Relaxed structures: P4/mbm V3B2(100) on Fm-3m Au(111)

5 cells of V3B2(100) on 12 of Au(111), with [010] along [10-1]; the film is strained by +2.1% and +0.6% in the plane and −0.3% along its normal. The learned potential PET-MAD placed the film on the substrate, for up to three pairs of terminations. DFT then relaxed up to 6 Å on each side of the interface, with the rest of the substrate held and the rest of the film rigid, and the same atoms of each slab alone.

The interface (60 Au, 40 B and 60 V atoms), relaxed in r2SCAN+rVV10:
160
Lattice="-5.8147 0 0 0 -15.107 0 0 0 35.84" pbc="T T F"
Au -5.813 -13.431 7.014
Au -2.906 -13.431 7.014
Au -4.359 -10.913 7.014
Au -1.452 -10.913 7.014
Au -5.813 -8.396 7.014
Au -2.906 -8.396 7.014
Au -4.359 -5.878 7.014
Au -1.452 -5.878 7.014
Au -5.813 -3.36 7.014
Au -2.906 -3.36 7.014
Au -4.359 -0.842 7.014
Au -1.452 -0.842 7.014
Au -4.361 -12.593 9.442
Au -1.454 -12.593 9.442
Au -2.907 -10.075 9.442
Au 0 -10.075 9.442
Au -4.361 -7.558 9.442
Au -1.454 -7.558 9.442
Au -2.907 -5.04 9.442
Au 0 -5.04 9.442
Au -4.361 -2.522 9.442
Au -1.454 -2.522 9.442
Au -2.907 -0.004 9.442
Au 0 -0.004 9.442
Au -4.361 -14.268 11.813
Au -1.454 -14.268 11.813
Au -2.907 -11.75 11.813
Au 0 -11.75 11.813
Au -4.361 -9.232 11.813
Au -1.454 -9.232 11.813
Au -2.907 -6.714 11.813
Au 0 -6.714 11.813
Au -4.361 -4.196 11.813
Au -1.454 -4.196 11.813
Au -2.907 -1.679 11.813
Au 0 -1.679 11.813
Au -3.008 -13.482 14.139
Au -5.776 -8.346 14.138
Au -1.427 -5.869 14.108
Au -5.701 -3.397 14.117
Au -0.092 -13.39 14.225
Au -1.538 -10.925 14.21
Au -2.894 -8.402 14.175
Au -4.304 -5.886 14.217
Au -2.881 -3.359 14.192
Au -1.526 -0.896 14.189
Au -4.441 -0.866 14.271
Au -4.438 -10.926 14.382
Au -1.159 -3.045 16.44
Au -0.316 -15.034 16.483
Au -0.364 -9.697 16.463
Au -2.689 -6.681 16.479
Au -0.092 -5.715 16.519
Au -3.125 -15.073 16.636
Au -2.527 -12.338 16.587
Au -3.143 -9.662 16.68
Au -3.659 -4.147 16.811
Au -5.333 -12.363 16.9
Au -4.761 -7.81 17.8
Au -4.729 -1.855 17.76
V -1.583 -13.824 18.577
V -1.57 -10.854 18.601
V -1.637 -7.85 18.565
V -1.613 -4.759 18.554
V -1.708 -1.701 18.587
B -0.042 -9.372 18.941
B -0.058 -6.238 18.918
B -0.066 -0.229 18.919
B -0.009 -12.341 19.004
B -0.09 -3.274 18.961
V -3.538 -12.322 19.273
V -3.485 -9.409 19.447
V -3.496 -6.186 19.376
V -3.515 -3.353 19.446
V -3.519 -0.15 19.41
B -1.312 -6.294 20.118
B -1.304 -12.341 20.162
B -1.292 -9.318 20.156
B -1.329 -3.247 20.152
B -1.312 -0.234 20.153
V -5.387 -13.849 20.506
V -5.381 -10.825 20.517
V -5.409 -7.796 20.516
V -5.402 -4.774 20.501
V -5.421 -1.752 20.519
V -2.505 -13.84 21.298
V -2.497 -10.825 21.301
V -2.51 -7.802 21.278
V -2.501 -4.774 21.299
V -2.521 -1.749 21.296
B -4.145 -12.334 21.652
B -4.154 -9.307 21.67
B -4.153 -6.288 21.652
B -4.163 -3.261 21.672
B -4.161 -0.243 21.666
V -0.609 -12.334 22.323
V -0.614 -9.306 22.319
V -0.614 -6.289 22.308
V -0.62 -3.26 22.32
V -0.62 -0.245 22.318
B -2.877 -12.332 22.934
B -2.871 -9.308 22.934
B -2.876 -6.291 22.93
B -2.879 -3.261 22.938
B -2.877 -0.24 22.935
V -4.549 -13.84 23.32
V -4.545 -10.821 23.32
V -4.547 -7.798 23.312
V -4.546 -4.778 23.317
V -4.551 -1.753 23.318
V -1.64 -13.84 24.134
V -1.64 -10.819 24.134
V -1.64 -7.797 24.134
V -1.64 -4.776 24.134
V -1.64 -1.754 24.134
B -5.787 -12.329 24.519
B -5.787 -9.307 24.519
B -5.787 -6.286 24.519
B -5.787 -3.264 24.519
B -5.787 -0.243 24.519
V -3.526 -12.331 25.123
V -3.526 -9.31 25.123
V -3.526 -6.288 25.123
V -3.526 -3.267 25.123
V -3.526 -0.246 25.123
B -1.255 -12.329 25.795
B -1.255 -9.308 25.795
B -1.255 -6.287 25.795
B -1.255 -3.265 25.795
B -1.255 -0.244 25.795
V -5.425 -13.841 26.165
V -5.425 -10.82 26.165
V -5.425 -7.798 26.165
V -5.425 -4.777 26.165
V -5.425 -1.756 26.165
V -2.496 -13.841 26.936
V -2.496 -10.819 26.936
V -2.496 -7.798 26.936
V -2.496 -4.776 26.936
V -2.496 -1.755 26.936
B -4.23 -12.33 27.298
B -4.23 -9.309 27.298
B -4.23 -6.287 27.298
B -4.23 -3.266 27.298
B -4.23 -0.244 27.298
V -0.633 -12.331 28.088
V -0.633 -9.309 28.088
V -0.633 -6.288 28.088
V -0.633 -3.267 28.088
V -0.633 -0.245 28.088
B -2.958 -12.331 28.464
B -2.958 -9.309 28.464
B -2.958 -6.288 28.464
B -2.958 -3.266 28.464
B -2.958 -0.245 28.464
V -4.413 -13.842 28.837
V -4.413 -10.821 28.837
V -4.413 -7.8 28.837
V -4.413 -4.778 28.837
V -4.413 -1.757 28.837

The strained slab of P4/mbm V3B2(100) alone (40 B and 60 V atoms), relaxed in r2SCAN+rVV10:
100
Lattice="-5.8147 0 0 0 -15.107 0 0 0 24" pbc="T T F"
V -1.534 -13.841 6.882
V -1.534 -10.819 6.882
V -1.534 -7.798 6.882
V -1.534 -4.776 6.882
V -1.534 -1.755 6.882
B -0.068 -12.33 7.246
B -0.068 -9.309 7.246
B -0.068 -6.287 7.246
B -0.068 -3.266 7.246
B -0.068 -0.244 7.246
V -3.525 -12.33 7.642
V -3.525 -9.309 7.642
V -3.525 -6.287 7.642
V -3.525 -3.266 7.642
V -3.525 -0.244 7.642
B -1.326 -12.33 8.438
B -1.326 -9.309 8.438
B -1.326 -6.287 8.438
B -1.326 -3.266 8.438
B -1.326 -0.244 8.438
V -5.375 -13.841 8.769
V -5.375 -10.819 8.769
V -5.375 -7.798 8.769
V -5.375 -4.776 8.769
V -5.375 -1.755 8.769
V -2.503 -13.841 9.565
V -2.503 -10.819 9.565
V -2.503 -7.798 9.565
V -2.503 -4.776 9.565
V -2.503 -1.755 9.565
B -4.139 -12.33 9.93
B -4.139 -9.309 9.93
B -4.139 -6.287 9.93
B -4.139 -3.266 9.93
B -4.139 -0.244 9.93
V -0.599 -12.33 10.588
V -0.599 -9.309 10.588
V -0.599 -6.287 10.588
V -0.599 -3.266 10.588
V -0.599 -0.244 10.588
B -2.864 -12.33 11.202
B -2.864 -9.309 11.202
B -2.864 -6.287 11.202
B -2.864 -3.266 11.202
B -2.864 -0.244 11.202
V -4.539 -13.841 11.587
V -4.539 -10.819 11.587
V -4.539 -7.798 11.587
V -4.539 -4.776 11.587
V -4.539 -1.755 11.587
V -1.626 -13.84 12.405
V -1.626 -10.819 12.405
V -1.626 -7.798 12.405
V -1.626 -4.776 12.405
V -1.626 -1.755 12.405
B -5.773 -12.329 12.79
B -5.773 -9.308 12.79
B -5.773 -6.286 12.79
B -5.773 -3.265 12.79
B -5.773 -0.244 12.79
V -3.512 -12.332 13.394
V -3.512 -9.31 13.394
V -3.512 -6.289 13.394
V -3.512 -3.267 13.394
V -3.512 -0.246 13.394
B -1.242 -12.33 14.066
B -1.242 -9.308 14.066
B -1.242 -6.287 14.066
B -1.242 -3.265 14.066
B -1.242 -0.244 14.066
V -5.411 -13.841 14.436
V -5.411 -10.82 14.436
V -5.411 -7.799 14.436
V -5.411 -4.777 14.436
V -5.411 -1.756 14.436
V -2.482 -13.841 15.207
V -2.482 -10.819 15.207
V -2.482 -7.798 15.207
V -2.482 -4.777 15.207
V -2.482 -1.755 15.207
B -4.216 -12.33 15.569
B -4.216 -9.309 15.569
B -4.216 -6.288 15.569
B -4.216 -3.266 15.569
B -4.216 -0.245 15.569
V -0.62 -12.331 16.359
V -0.62 -9.31 16.359
V -0.62 -6.288 16.359
V -0.62 -3.267 16.359
V -0.62 -0.245 16.359
B -2.944 -12.331 16.735
B -2.944 -9.31 16.735
B -2.944 -6.288 16.735
B -2.944 -3.267 16.735
B -2.944 -0.245 16.735
V -4.4 -13.843 17.108
V -4.4 -10.822 17.108
V -4.4 -7.8 17.108
V -4.4 -4.779 17.108
V -4.4 -1.757 17.108

The interface (60 Au, 40 B and 60 V atoms), relaxed in r2SCAN+rVV10:
160
Lattice="-5.8147 0 0 0 -15.107 0 0 0 35.84" pbc="T T F"
Au -5.813 -13.431 6.925
Au -2.906 -13.431 6.925
Au -4.359 -10.913 6.925
Au -1.452 -10.913 6.925
Au -5.813 -8.396 6.925
Au -2.906 -8.396 6.925
Au -4.359 -5.878 6.925
Au -1.452 -5.878 6.925
Au -5.813 -3.36 6.925
Au -2.906 -3.36 6.925
Au -4.359 -0.842 6.925
Au -1.452 -0.842 6.925
Au -4.361 -12.593 9.353
Au -1.454 -12.593 9.353
Au -2.907 -10.075 9.353
Au 0 -10.075 9.353
Au -4.361 -7.558 9.353
Au -1.454 -7.558 9.353
Au -2.907 -5.04 9.353
Au 0 -5.04 9.353
Au -4.361 -2.522 9.353
Au -1.454 -2.522 9.353
Au -2.907 -0.004 9.353
Au 0 -0.004 9.353
Au -4.361 -14.268 11.724
Au -1.454 -14.268 11.724
Au -2.907 -11.75 11.724
Au 0 -11.75 11.724
Au -4.361 -9.232 11.724
Au -1.454 -9.232 11.724
Au -2.907 -6.714 11.724
Au 0 -6.714 11.724
Au -4.361 -4.196 11.724
Au -1.454 -4.196 11.724
Au -2.907 -1.679 11.724
Au 0 -1.679 11.724
Au -4.395 -10.92 13.932
Au -5.81 -13.51 14.113
Au -2.9 -13.386 14.136
Au -1.371 -11.018 14.144
Au -0.127 -8.46 14.054
Au -2.945 -8.272 14.074
Au -4.381 -5.87 14.136
Au -0.046 -3.407 14.096
Au -2.917 -3.291 14.085
Au -4.385 -0.89 14.125
Au -1.432 -5.896 14.158
Au -1.413 -0.884 14.166
Au -3.031 -10.073 16.096
Au -2.91 -15.083 16.327
Au -4.974 -11.991 16.425
Au -4.71 -7.91 16.417
Au -2.812 -4.792 16.366
Au -5.697 -5.139 16.583
Au -5.232 -2.342 16.583
Au -0.035 -14.717 16.69
Au -1.839 -12.549 16.997
Au -1.683 -7.263 17.016
Au -0.709 -9.858 17.34
Au -2.077 -2.358 17.582
V -4.008 -13.284 18.41
V -3.937 -6.562 18.429
V -4.029 -9.917 18.454
V -4.218 -3.929 18.454
V -4.207 -0.786 18.473
B -1.914 -12.956 19.163
B -1.881 -9.917 19.189
B -1.891 -6.888 19.175
B -1.909 -3.904 19.182
B -1.909 -0.816 19.19
V -0.1 -11.457 19.481
V -0.087 -8.371 19.495
V -0.146 -5.376 19.537
V -0.123 -2.361 19.549
V -0.153 -14.457 19.561
V -3.099 -14.465 20.307
V -3.1 -11.432 20.265
V -3.096 -8.402 20.271
V -3.092 -5.365 20.308
V -3.099 -2.364 20.28
B -4.724 -12.95 20.629
B -4.731 -9.918 20.618
B -4.715 -6.876 20.627
B -4.738 -3.872 20.67
B -4.738 -0.856 20.677
V -1.153 -12.929 21.257
V -1.139 -9.917 21.252
V -1.145 -6.902 21.262
V -1.155 -3.862 21.269
V -1.157 -0.864 21.274
B -3.437 -12.938 21.919
B -3.425 -9.918 21.903
B -3.432 -6.893 21.922
B -3.438 -3.86 21.933
B -3.439 -0.865 21.934
V -5.108 -14.449 22.325
V -5.105 -11.427 22.299
V -5.102 -8.406 22.299
V -5.106 -5.383 22.324
V -5.112 -2.363 22.324
V -2.205 -14.447 23.096
V -2.205 -11.426 23.09
V -2.205 -8.407 23.091
V -2.203 -5.386 23.097
V -2.205 -2.363 23.097
B -0.534 -12.935 23.477
B -0.533 -9.916 23.473
B -0.532 -6.896 23.479
B -0.534 -3.875 23.482
B -0.533 -0.85 23.483
V -4.089 -12.939 24.12
V -4.089 -9.917 24.12
V -4.089 -6.896 24.12
V -4.089 -3.874 24.12
V -4.089 -0.853 24.12
B -1.827 -12.936 24.733
B -1.827 -9.915 24.733
B -1.827 -6.894 24.733
B -1.827 -3.872 24.733
B -1.827 -0.851 24.733
V -0.136 -14.447 25.128
V -0.136 -11.426 25.128
V -0.136 -8.405 25.128
V -0.136 -5.383 25.128
V -0.136 -2.362 25.128
V -3.074 -14.448 25.912
V -3.074 -11.427 25.912
V -3.074 -8.405 25.912
V -3.074 -5.384 25.912
V -3.074 -2.362 25.912
B -4.73 -12.937 26.368
B -4.73 -9.915 26.368
B -4.73 -6.894 26.368
B -4.73 -3.873 26.368
B -4.73 -0.851 26.368
V -1.176 -12.938 26.893
V -1.176 -9.917 26.893
V -1.176 -6.895 26.893
V -1.176 -3.874 26.893
V -1.176 -0.852 26.893
B -3.386 -12.938 27.588
B -3.386 -9.917 27.588
B -3.386 -6.896 27.588
B -3.386 -3.874 27.588
B -3.386 -0.853 27.588
V -5.088 -14.447 28.009
V -5.088 -11.425 28.009
V -5.088 -8.404 28.009
V -5.088 -5.382 28.009
V -5.088 -2.361 28.009
V -2.065 -14.446 28.681
V -2.065 -11.424 28.681
V -2.065 -8.403 28.681
V -2.065 -5.381 28.681
V -2.065 -2.36 28.681
B -0.576 -12.938 28.909
B -0.576 -9.916 28.909
B -0.576 -6.895 28.909
B -0.576 -3.873 28.909
B -0.576 -0.852 28.909

The strained slab of P4/mbm V3B2(100) alone (40 B and 60 V atoms), relaxed in r2SCAN+rVV10:
100
Lattice="-5.8147 0 0 0 -15.107 0 0 0 24" pbc="T T F"
V -3.973 -12.943 6.804
V -3.97 -9.921 6.804
V -3.973 -6.897 6.804
V -3.97 -3.881 6.804
V -3.971 -0.853 6.804
B -1.839 -12.941 7.472
B -1.839 -9.92 7.472
B -1.839 -6.899 7.472
B -1.838 -3.877 7.472
B -1.839 -0.857 7.472
V -0.176 -14.452 7.765
V -0.176 -11.431 7.765
V -0.176 -8.409 7.765
V -0.176 -5.388 7.765
V -0.176 -2.366 7.766
V -3.09 -14.452 8.517
V -3.091 -11.431 8.517
V -3.091 -8.409 8.517
V -3.09 -5.388 8.517
V -3.09 -2.367 8.518
B -4.741 -12.942 8.908
B -4.741 -9.92 8.908
B -4.741 -6.899 8.908
B -4.741 -3.877 8.908
B -4.741 -0.856 8.908
V -1.148 -12.941 9.563
V -1.147 -9.92 9.563
V -1.148 -6.899 9.563
V -1.147 -3.877 9.563
V -1.147 -0.856 9.562
B -3.438 -12.941 10.197
B -3.437 -9.92 10.197
B -3.438 -6.899 10.197
B -3.437 -3.877 10.197
B -3.437 -0.856 10.197
V -5.1 -14.452 10.583
V -5.1 -11.431 10.583
V -5.1 -8.409 10.583
V -5.1 -5.388 10.583
V -5.1 -2.367 10.583
V -2.204 -14.452 11.368
V -2.204 -11.431 11.367
V -2.204 -8.409 11.367
V -2.204 -5.388 11.368
V -2.204 -2.366 11.367
B -0.529 -12.941 11.76
B -0.529 -9.92 11.76
B -0.529 -6.898 11.76
B -0.529 -3.877 11.76
B -0.529 -0.856 11.76
V -4.088 -12.943 12.397
V -4.088 -9.921 12.397
V -4.088 -6.9 12.397
V -4.088 -3.878 12.397
V -4.088 -0.857 12.397
B -1.826 -12.94 13.01
B -1.826 -9.919 13.01
B -1.826 -6.897 13.01
B -1.826 -3.876 13.01
B -1.826 -0.855 13.01
V -0.136 -14.451 13.406
V -0.136 -11.43 13.406
V -0.136 -8.408 13.406
V -0.136 -5.387 13.406
V -0.136 -2.366 13.406
V -3.073 -14.452 14.19
V -3.073 -11.43 14.19
V -3.073 -8.409 14.19
V -3.073 -5.388 14.19
V -3.073 -2.366 14.19
B -4.73 -12.94 14.645
B -4.73 -9.919 14.645
B -4.73 -6.898 14.645
B -4.73 -3.876 14.645
B -4.73 -0.855 14.645
V -1.175 -12.942 15.17
V -1.175 -9.921 15.17
V -1.175 -6.899 15.17
V -1.175 -3.878 15.17
V -1.175 -0.856 15.17
B -3.386 -12.942 15.866
B -3.386 -9.921 15.866
B -3.386 -6.899 15.866
B -3.386 -3.878 15.866
B -3.386 -0.857 15.866
V -5.088 -14.45 16.287
V -5.088 -11.429 16.287
V -5.088 -8.408 16.287
V -5.088 -5.386 16.287
V -5.088 -2.365 16.287
V -2.065 -14.449 16.959
V -2.065 -11.428 16.959
V -2.065 -8.407 16.959
V -2.065 -5.385 16.959
V -2.065 -2.364 16.959
B -0.576 -12.941 17.186
B -0.576 -9.92 17.186
B -0.576 -6.898 17.186
B -0.576 -3.877 17.186
B -0.576 -0.856 17.186

The interface (60 Au, 40 B and 60 V atoms), relaxed in r2SCAN+rVV10:
160
Lattice="-5.8147 0 0 0 -15.107 0 0 0 35.84" pbc="T T F"
Au -5.813 -13.431 6.952
Au -2.906 -13.431 6.952
Au -4.359 -10.913 6.952
Au -1.452 -10.913 6.952
Au -5.813 -8.396 6.952
Au -2.906 -8.396 6.952
Au -4.359 -5.878 6.952
Au -1.452 -5.878 6.952
Au -5.813 -3.36 6.952
Au -2.906 -3.36 6.952
Au -4.359 -0.842 6.952
Au -1.452 -0.842 6.952
Au -4.361 -12.593 9.38
Au -1.454 -12.593 9.38
Au -2.907 -10.075 9.38
Au 0 -10.075 9.38
Au -4.361 -7.558 9.38
Au -1.454 -7.558 9.38
Au -2.907 -5.04 9.38
Au 0 -5.04 9.38
Au -4.361 -2.522 9.38
Au -1.454 -2.522 9.38
Au -2.907 -0.004 9.38
Au 0 -0.004 9.38
Au -4.361 -14.268 11.751
Au -1.454 -14.268 11.751
Au -2.907 -11.75 11.751
Au 0 -11.75 11.751
Au -4.361 -9.232 11.751
Au -1.454 -9.232 11.751
Au -2.907 -6.714 11.751
Au 0 -6.714 11.751
Au -4.361 -4.196 11.751
Au -1.454 -4.196 11.751
Au -2.907 -1.679 11.751
Au 0 -1.679 11.751
Au -4.366 -10.966 14.021
Au -4.33 -5.888 14.019
Au -2.918 -3.274 14.005
Au -4.386 -0.773 14.049
Au -2.86 -13.39 14.133
Au -0.085 -3.422 14.078
Au -1.406 -0.839 14.1
Au -0.046 -13.398 14.19
Au -1.386 -6.017 14.208
Au -5.805 -8.492 14.264
Au -2.864 -8.468 14.296
Au -1.455 -10.918 14.471
Au -2.862 -4.762 16.284
Au -4.477 -2.461 16.296
Au -4.267 -12.724 16.433
Au -4.329 -7.184 16.424
Au -2.868 -0.14 16.393
Au -4.276 -9.917 16.487
Au -0.046 -4.846 16.627
Au -0.042 -0.021 16.584
Au -1.517 -2.458 16.805
Au -1.481 -9.929 17.186
Au -1.562 -12.813 17.276
Au -1.626 -7.053 17.337
B -5.346 -12.829 18.364
B -5.335 -9.912 18.393
B -5.351 -6.971 18.365
B -5.266 -3.784 18.413
B -5.28 -0.859 18.458
V -3.73 -14.378 18.71
V -3.658 -11.38 18.719
V -3.668 -8.447 18.733
V -3.729 -5.414 18.701
V -3.579 -2.32 18.739
V -0.836 -14.448 19.434
V -0.837 -5.343 19.434
V -0.846 -11.378 19.492
V -0.844 -8.442 19.497
V -0.838 -2.332 19.472
B -2.526 -12.918 19.912
B -2.517 -9.907 19.943
B -2.527 -6.881 19.907
B -2.498 -3.866 19.887
B -2.493 -0.813 19.899
V -4.742 -12.921 20.461
V -4.732 -9.905 20.489
V -4.743 -6.877 20.454
V -4.713 -3.855 20.468
V -4.707 -0.83 20.489
B -1.184 -12.927 21.072
B -1.192 -9.905 21.121
B -1.183 -6.871 21.066
B -1.174 -3.859 21.077
B -1.173 -0.826 21.088
V -2.844 -14.43 21.52
V -2.849 -11.416 21.532
V -2.848 -8.386 21.529
V -2.845 -5.364 21.513
V -2.837 -2.344 21.525
V -5.778 -14.432 22.277
V -5.779 -11.413 22.282
V -5.779 -8.387 22.281
V -5.779 -5.364 22.274
V -5.775 -2.345 22.279
B -4.103 -12.923 22.684
B -4.1 -9.899 22.692
B -4.103 -6.876 22.681
B -4.095 -3.856 22.684
B -4.093 -0.835 22.691
V -1.821 -12.924 23.313
V -1.823 -9.899 23.322
V -1.821 -6.874 23.309
V -1.817 -3.857 23.309
V -1.817 -0.835 23.313
B -5.387 -12.92 23.942
B -5.387 -9.898 23.942
B -5.387 -6.877 23.942
B -5.387 -3.856 23.942
B -5.387 -0.834 23.942
V -3.712 -14.431 24.324
V -3.712 -11.41 24.324
V -3.712 -8.388 24.324
V -3.712 -5.367 24.324
V -3.712 -2.346 24.324
V -0.808 -14.432 25.12
V -0.808 -11.41 25.12
V -0.808 -8.389 25.12
V -0.808 -5.367 25.12
V -0.808 -2.346 25.12
B -2.47 -12.92 25.512
B -2.47 -9.899 25.512
B -2.47 -6.877 25.512
B -2.47 -3.856 25.512
B -2.47 -0.834 25.512
V -4.75 -12.921 26.135
V -4.75 -9.9 26.135
V -4.75 -6.879 26.135
V -4.75 -3.857 26.135
V -4.75 -0.836 26.135
B -1.15 -12.921 26.812
B -1.15 -9.899 26.812
B -1.15 -6.878 26.812
B -1.15 -3.856 26.812
B -1.15 -0.835 26.812
V -2.807 -14.432 27.181
V -2.807 -11.411 27.181
V -2.807 -8.389 27.181
V -2.807 -5.368 27.181
V -2.807 -2.346 27.181
V -5.718 -14.43 27.921
V -5.718 -11.408 27.921
V -5.718 -8.387 27.921
V -5.718 -5.366 27.921
V -5.718 -2.344 27.921
B -4.096 -12.921 28.216
B -4.096 -9.899 28.216
B -4.096 -6.878 28.216
B -4.096 -3.856 28.216
B -4.096 -0.835 28.216
V -2.034 -12.928 28.893
V -2.034 -9.906 28.893
V -2.034 -6.885 28.893
V -2.034 -3.863 28.893
V -2.034 -0.842 28.893

The strained slab of P4/mbm V3B2(100) alone (40 B and 60 V atoms), relaxed in r2SCAN+rVV10:
100
Lattice="-5.8147 0 0 0 -15.107 0 0 0 24" pbc="T T F"
B -5.347 -12.922 6.776
B -5.347 -9.9 6.776
B -5.347 -6.879 6.776
B -5.347 -3.857 6.776
B -5.347 -0.836 6.776
V -3.853 -14.432 7.04
V -3.853 -11.411 7.04
V -3.853 -8.389 7.04
V -3.853 -5.368 7.04
V -3.853 -2.347 7.04
V -0.813 -14.432 7.705
V -0.813 -11.411 7.705
V -0.813 -8.389 7.705
V -0.813 -5.368 7.705
V -0.813 -2.347 7.705
B -2.512 -12.922 8.124
B -2.512 -9.9 8.124
B -2.512 -6.879 8.124
B -2.512 -3.857 8.124
B -2.512 -0.836 8.124
V -4.714 -12.922 8.815
V -4.714 -9.9 8.815
V -4.714 -6.879 8.815
V -4.714 -3.857 8.815
V -4.714 -0.836 8.815
B -1.182 -12.922 9.344
B -1.182 -9.9 9.344
B -1.182 -6.879 9.344
B -1.182 -3.857 9.344
B -1.182 -0.836 9.344
V -2.83 -14.432 9.805
V -2.83 -11.411 9.805
V -2.83 -8.389 9.805
V -2.83 -5.368 9.805
V -2.83 -2.347 9.805
V -5.774 -14.432 10.578
V -5.774 -11.411 10.578
V -5.774 -8.389 10.578
V -5.774 -5.368 10.578
V -5.774 -2.347 10.578
B -4.077 -12.922 10.991
B -4.077 -9.9 10.991
B -4.077 -6.879 10.991
B -4.077 -3.857 10.991
B -4.077 -0.836 10.991
V -1.806 -12.922 11.601
V -1.806 -9.9 11.601
V -1.806 -6.879 11.601
V -1.806 -3.857 11.601
V -1.806 -0.836 11.601
B -5.374 -12.921 12.236
B -5.374 -9.9 12.236
B -5.374 -6.878 12.236
B -5.374 -3.857 12.236
B -5.374 -0.836 12.236
V -3.699 -14.432 12.619
V -3.699 -11.411 12.619
V -3.699 -8.39 12.619
V -3.699 -5.368 12.619
V -3.699 -2.347 12.619
V -0.794 -14.433 13.415
V -0.794 -11.411 13.415
V -0.794 -8.39 13.415
V -0.794 -5.369 13.415
V -0.794 -2.347 13.415
B -2.457 -12.921 13.807
B -2.457 -9.9 13.807
B -2.457 -6.878 13.807
B -2.457 -3.857 13.807
B -2.457 -0.836 13.807
V -4.737 -12.923 14.43
V -4.737 -9.901 14.43
V -4.737 -6.88 14.43
V -4.737 -3.858 14.43
V -4.737 -0.837 14.43
B -1.137 -12.922 15.107
B -1.137 -9.9 15.107
B -1.137 -6.879 15.107
B -1.137 -3.857 15.107
B -1.137 -0.836 15.107
V -2.793 -14.433 15.476
V -2.793 -11.412 15.476
V -2.793 -8.39 15.476
V -2.793 -5.369 15.476
V -2.793 -2.348 15.476
V -5.705 -14.431 16.216
V -5.705 -11.41 16.216
V -5.705 -8.388 16.216
V -5.705 -5.367 16.216
V -5.705 -2.345 16.216
B -4.083 -12.922 16.511
B -4.083 -9.9 16.511
B -4.083 -6.879 16.511
B -4.083 -3.858 16.511
B -4.083 -0.836 16.511
V -2.021 -12.929 17.188
V -2.021 -9.908 17.188
V -2.021 -6.886 17.188
V -2.021 -3.865 17.188
V -2.021 -0.843 17.188
